Relaxed structures: Fm-3m Pt(111) on P3121 AlPO4(0001)

13 cells of Pt(111) on 4 of AlPO4(0001), with [3-41] along [11-20]; the film is strained by −2.5% and −2.5% in the plane and +3.5% along its normal. The learned potential PET-MAD placed the film on the substrate, for up to three pairs of terminations. DFT then relaxed up to 6 Å on each side of the interface, with the rest of the substrate held and the rest of the film rigid, and the same atoms of each slab alone.

The interface (Al24O96P24Pt78), relaxed in r2SCAN+rVV10:
222
Lattice="-9.7838 0 0 4.8919 -8.473 0 0 0 48" pbc="T T F"
O -2.361 -8.274 6.694
O -4.807 -4.038 6.694
O 2.926 -8.211 6.952
O 0.48 -3.975 6.952
Al 4.187 -7.574 8.036
O -1.262 -5.642 8.046
P -5.176 -4.503 8.017
Al 1.741 -3.338 8.036
O -3.708 -1.406 8.046
P -7.622 -0.267 8.017
O -5.957 -5.863 8.076
P -0.474 -4.415 8.107
O -8.403 -1.627 8.076
P -2.92 -0.179 8.107
O -3.867 -7.634 8.645
O -6.313 -3.398 8.645
O 1.276 -7.395 8.653
O -1.17 -3.158 8.653
O -4.122 -4.649 9.14
O -6.568 -0.412 9.14
O 0.852 -4.548 9.184
O -1.594 -0.312 9.184
Al -3.585 -6.176 9.827
Al -6.031 -1.939 9.827
Al 1.243 -6.166 9.872
Al -1.204 -1.93 9.872
O -2.103 -5.99 10.66
O 2.772 -5.958 10.668
O -4.549 -1.753 10.66
O 0.326 -1.721 10.668
O -4.697 -6.685 11.101
O -7.143 -2.448 11.101
O 0.216 -6.67 11.173
O -2.23 -2.434 11.173
P 3.709 -6.5 11.74
P 1.263 -2.264 11.74
P -1.178 -6.508 11.752
P -3.624 -2.271 11.752
O -1.656 -7.855 12.275
O 3.236 -7.855 12.275
O -4.102 -3.619 12.275
O 0.79 -3.619 12.275
O -6.046 -5.511 12.908
O -1.154 -5.511 12.908
O -8.492 -1.275 12.908
O -3.6 -1.275 12.908
Al -5.081 -4.237 13.577
Al -0.189 -4.237 13.577
Al -7.526 0 13.577
Al -2.635 0 13.577
O -3.6 -7.198 14.247
O 1.292 -7.198 14.247
O -6.046 -2.962 14.247
O -1.154 -2.962 14.247
O -4.102 -4.854 14.88
O 0.79 -4.854 14.88
O -6.548 -0.618 14.88
O -1.656 -0.618 14.88
P -3.573 -6.189 15.391
P 1.319 -6.189 15.391
P -6.019 -1.952 15.391
P -1.127 -1.952 15.391
O -2.153 -5.979 15.903
O 2.739 -5.979 15.903
O -4.599 -1.743 15.903
O 0.293 -1.743 15.903
O -4.434 -6.717 16.536
O 0.458 -6.717 16.536
O -6.88 -2.48 16.536
O -1.988 -2.48 16.536
Al -1.129 -6.518 17.205
Al 3.763 -6.518 17.205
Al -3.575 -2.282 17.205
Al 1.317 -2.282 17.205
O -1.75 -7.992 17.874
O 3.142 -7.992 17.874
O -4.196 -3.755 17.874
O 0.696 -3.755 17.874
O -5.975 -5.362 18.508
O -1.083 -5.362 18.508
O -8.421 -1.125 18.508
O -3.529 -1.125 18.508
P -5.083 -4.237 19.019
P -0.191 -4.237 19.019
P -7.529 0 19.019
P -2.638 0 19.019
O -3.529 -7.348 19.53
O 1.363 -7.348 19.53
O -5.975 -3.111 19.53
O -1.083 -3.111 19.53
O -4.196 -4.718 20.164
O 0.696 -4.718 20.164
O -6.642 -0.481 20.164
O -1.75 -0.481 20.164
Al -3.575 -6.191 20.833
Al 1.317 -6.191 20.833
Al -6.021 -1.955 20.833
Al -1.129 -1.955 20.833
O -1.988 -5.993 21.502
O 2.904 -5.993 21.502
O -4.434 -1.756 21.502
O 0.458 -1.756 21.502
O -4.599 -6.73 22.136
O 0.293 -6.73 22.136
O -7.045 -2.494 22.136
O -2.153 -2.494 22.136
P -8.461 -2.274 22.648
P -6.015 -6.519 22.651
P -1.119 -6.466 22.672
P -3.561 -2.209 22.674
O 0.857 -3.636 23.145
O 3.315 -7.872 23.182
O -1.676 -7.76 23.291
O -4.12 -3.492 23.318
O -3.578 -1.127 23.744
O -6.049 -5.468 23.763
O -1.14 -5.4 23.764
O -8.506 -1.228 23.762
Al -5.322 -4.074 24.434
Al 2.325 -8.414 24.521
Al -2.843 -8.329 24.455
Al -0.131 -4.169 24.471
O -6.534 -2.888 24.941
O -0.892 -2.691 24.948
O -3.998 -7.084 24.955
O 1.642 -6.912 25.011
O 0.622 -4.846 25.878
O -1.922 -0.699 25.949
O -4.464 -4.719 25.968
O -6.915 -0.545 25.964
P 0.961 -6.302 26.24
P -6.378 -2.036 26.219
P -4.149 -6.312 26.287
P -1.264 -2.041 26.286
O -0.308 -7.123 26.426
O -4.848 -1.98 26.431
O -2.741 -6.259 26.87
O -2.288 -3.017 26.919
O -5.244 -6.861 27.136
Al -3.965 -3.309 27.244
O -0.049 -1.859 27.176
Al -1.632 -7.572 27.439
O 1.869 -6.327 27.448
O -7.121 -2.66 27.361
Pt 4.26 -7.408 29.285
Pt -0.015 -1.562 29.267
Pt -2.95 -8.082 29.445
Pt -5.209 -0.261 29.391
Pt 1.592 -6.78 29.454
Pt -4.479 -2.882 29.531
Pt -7.128 -2.206 29.457
Pt -2.611 -0.906 29.468
Pt -1.031 -6.115 29.56
Pt -3.67 -5.455 29.572
Pt -6.33 -4.83 29.585
Pt 0.804 -4.159 29.558
Pt -1.832 -3.528 29.561
Pt -0.509 -0.282 31.584
Pt 1.722 -8.076 31.801
Pt 0.231 -2.872 31.838
Pt -7.645 -0.997 31.823
Pt -0.907 -7.491 31.907
Pt -3.512 -6.847 31.907
Pt -6.143 -6.184 31.893
Pt 0.98 -5.502 31.903
Pt -1.648 -4.85 31.945
Pt -6.899 -3.561 31.907
Pt -2.405 -2.221 31.903
Pt -5.019 -1.592 31.892
Pt -4.273 -4.222 31.959
Pt -0.38 -1.648 34.148
Pt -3.393 -8.217 34.209
Pt 3.769 -7.56 34.186
Pt 1.125 -6.878 34.22
Pt 0.374 -4.253 34.243
Pt -7.522 -2.333 34.242
Pt -3.02 -0.993 34.217
Pt -1.515 -6.221 34.262
Pt -4.138 -5.607 34.288
Pt -6.77 -4.948 34.252
Pt -2.262 -3.597 34.267
Pt -4.889 -2.974 34.265
Pt -5.657 -0.355 34.261
Pt 1.009 -8.348 36.58
Pt -1.625 -7.696 36.58
Pt -4.259 -7.044 36.58
Pt 2.89 -6.392 36.58
Pt 0.256 -5.74 36.58
Pt -2.378 -5.089 36.58
Pt -5.012 -4.437 36.58
Pt 2.138 -3.785 36.58
Pt -0.496 -3.133 36.58
Pt -3.13 -2.482 36.58
Pt -5.764 -1.83 36.58
Pt -8.399 -1.178 36.58
Pt -1.249 -0.526 36.58
Pt 2.513 -7.911 38.916
Pt -0.122 -7.26 38.916
Pt -2.756 -6.608 38.916
Pt -5.39 -5.956 38.916
Pt 1.76 -5.304 38.916
Pt -0.874 -4.652 38.916
Pt -3.508 -4.001 38.916
Pt -6.142 -3.349 38.916
Pt 1.007 -2.697 38.916
Pt -1.627 -2.045 38.916
Pt -4.261 -1.394 38.916
Pt -6.895 -0.742 38.916
Pt -9.529 -0.09 38.916
Pt -3.131 -8.13 41.294
Pt 4.019 -7.478 41.294
Pt 1.385 -6.826 41.294
Pt -1.249 -6.175 41.294
Pt -3.883 -5.523 41.294
Pt -6.518 -4.871 41.294
Pt 0.632 -4.219 41.294
Pt -2.002 -3.567 41.294
Pt -4.636 -2.916 41.294
Pt -7.27 -2.264 41.294
Pt -0.12 -1.612 41.294
Pt -2.755 -0.96 41.294
Pt -5.389 -0.308 41.294

The strained slab of Fm-3m Pt(111) alone (Pt78), relaxed in r2SCAN+rVV10:
78
Lattice="-9.7838 0 0 4.8919 -8.473 0 0 0 25.6" pbc="T T F"
Pt -2.833 -8.02 6.921
Pt -5.467 -7.368 6.921
Pt 1.682 -6.717 6.921
Pt -0.952 -6.065 6.921
Pt -3.586 -5.413 6.921
Pt -6.22 -4.761 6.921
Pt 0.93 -4.109 6.921
Pt -1.704 -3.457 6.921
Pt -4.338 -2.806 6.921
Pt -6.972 -2.154 6.921
Pt 0.177 -1.502 6.921
Pt -2.457 -0.85 6.921
Pt -5.091 -0.199 6.921
Pt 1.681 -8.127 9.293
Pt -0.953 -7.475 9.293
Pt -3.587 -6.823 9.293
Pt 3.563 -6.171 9.293
Pt 0.929 -5.519 9.293
Pt -1.705 -4.868 9.293
Pt -4.339 -4.216 9.293
Pt -6.973 -3.564 9.293
Pt 0.176 -2.912 9.293
Pt -2.458 -2.26 9.294
Pt -5.092 -1.609 9.294
Pt -7.726 -0.957 9.293
Pt -0.576 -0.305 9.293
Pt -3.378 -8.171 11.648
Pt 3.772 -7.519 11.648
Pt 1.138 -6.867 11.648
Pt -1.496 -6.215 11.648
Pt -4.13 -5.564 11.647
Pt -6.764 -4.912 11.647
Pt 0.385 -4.26 11.647
Pt -2.249 -3.608 11.648
Pt -4.883 -2.957 11.648
Pt -7.517 -2.305 11.647
Pt -0.367 -1.653 11.648
Pt -3.001 -1.001 11.648
Pt -5.636 -0.349 11.648
Pt 1.256 -8.253 14.006
Pt -1.379 -7.601 14.006
Pt -4.013 -6.949 14.006
Pt 3.137 -6.297 14.006
Pt 0.503 -5.646 14.006
Pt -2.131 -4.994 14.006
Pt -4.765 -4.342 14.006
Pt -7.399 -3.69 14.006
Pt -0.25 -3.038 14.006
Pt -2.884 -2.387 14.006
Pt -5.518 -1.735 14.006
Pt -8.152 -1.083 14.006
Pt -1.002 -0.431 14.006
Pt -4.391 -8.468 16.342
Pt 2.759 -7.816 16.342
Pt 0.125 -7.165 16.342
Pt -2.509 -6.513 16.342
Pt -5.143 -5.861 16.342
Pt 2.006 -5.209 16.342
Pt -0.628 -4.558 16.342
Pt -3.262 -3.906 16.342
Pt -5.896 -3.254 16.342
Pt 1.254 -2.602 16.342
Pt -1.38 -1.95 16.342
Pt -4.014 -1.299 16.342
Pt -6.648 -0.647 16.342
Pt -2.884 -8.035 18.721
Pt -5.518 -7.383 18.721
Pt 1.631 -6.731 18.721
Pt -1.003 -6.08 18.721
Pt -3.637 -5.428 18.721
Pt -6.271 -4.776 18.721
Pt 0.879 -4.124 18.721
Pt -1.755 -3.473 18.721
Pt -4.389 -2.821 18.721
Pt -7.023 -2.169 18.721
Pt 0.126 -1.517 18.721
Pt -2.508 -0.865 18.721
Pt -5.142 -0.214 18.721
